Relaxed structures: P-3m1 La2O3(0001) on R-3m RbTbS2(0001)

2 cells of La2O3(0001) on 2 of RbTbS2(0001), with [11-20] along [11-20]; the film is strained by +3.5% and +3.5% in the plane and −4.7% along its normal. The learned potential PET-MAD placed the film on the substrate, for up to three pairs of terminations. DFT then relaxed up to 6 Å on each side of the interface, with the rest of the substrate held and the rest of the film rigid, and the same atoms of each slab alone.

The interface (12 La, 18 O, 6 Rb, 12 S and 6 Tb atoms), relaxed in r2SCAN+rVV10:
54
Lattice="-2.031 3.5177 0 -6.0929 -3.5177 0 0 0 53.76" pbc="T T F"
Rb -4.089 -0.016 6.927
S -6.089 -1.168 8.997
S -2.044 -1.178 8.97
Tb -2.019 1.179 10.421
Tb -4.086 -2.357 10.466
S -4.05 0.01 11.923
S -0.018 -0.007 11.922
Rb -6.093 -1.173 14.229
Rb -2.031 -1.173 14.229
S -4.062 -2.345 16.556
S -2.031 1.173 16.556
Tb -4.062 0 18.034
Tb 0 0 18.034
S -6.093 -1.173 19.512
S -2.031 -1.173 19.512
Rb -4.062 -2.345 21.839
Rb -2.031 1.173 21.839
S -6.088 -3.513 24.143
S -4.054 0.007 24.168
Tb -6.11 -1.18 25.633
Tb -2 -1.153 25.637
S -4.075 -2.349 27.087
S -2.003 1.19 27.14
Rb -4.087 -0.006 29.048
O -3.812 2.478 31.099
La -1.723 1.325 31.648
O -5.661 -0.905 31.654
La -3.628 -2.073 32.041
O -3.394 0.366 33.152
O -5.98 -3.412 33.28
La -5.863 -1.04 34.6
La -1.624 -0.934 34.632
O -3.763 -2.168 35.035
O -1.665 1.393 35.34
O -5.758 -0.974 37.033
O -1.697 -0.974 37.033
La -3.725 -2.146 37.633
La -1.694 1.372 37.633
O -5.759 -3.321 39.045
O -3.728 0.197 39.045
La -5.756 -0.972 40.452
La -1.694 -0.972 40.452
O -3.724 -2.145 41.056
O -1.693 1.373 41.056
O -5.755 -0.971 42.816
O -1.694 -0.971 42.816
La -3.728 -2.146 43.432
La -1.697 1.372 43.432
O -5.754 -3.312 44.823
O -3.723 0.206 44.823
La -5.757 -0.969 46.283
La -1.695 -0.969 46.283
O -3.723 -2.141 46.823
O -1.692 1.377 46.823

The strained slab of P-3m1 La2O3(0001) alone (12 La and 18 O atoms), relaxed in r2SCAN+rVV10:
30
Lattice="-2.031 3.5177 0 -6.0929 -3.5177 0 0 0 30.24" pbc="T T F"
O -1.698 -0.978 7.322
O -5.664 -0.916 7.763
La -1.717 1.352 7.975
La -3.593 -2.059 8.09
O -3.459 0.343 9.361
O -5.937 -3.416 9.515
La -5.82 -1.008 10.814
La -1.631 -0.937 10.859
O -3.744 -2.155 11.32
O -1.655 1.395 11.525
O -5.746 -0.965 13.239
O -1.684 -0.965 13.239
La -3.713 -2.137 13.839
La -1.682 1.381 13.839
O -5.747 -3.313 15.251
O -3.716 0.205 15.251
La -5.743 -0.964 16.658
La -1.681 -0.964 16.658
O -3.712 -2.137 17.262
O -1.681 1.381 17.262
O -5.743 -0.963 19.022
O -1.681 -0.963 19.022
La -3.715 -2.138 19.637
La -1.684 1.38 19.637
O -5.742 -3.304 21.028
O -3.711 0.214 21.028
La -5.745 -0.961 22.488
La -1.683 -0.961 22.488
O -3.711 -2.132 23.029
O -1.68 1.385 23.029
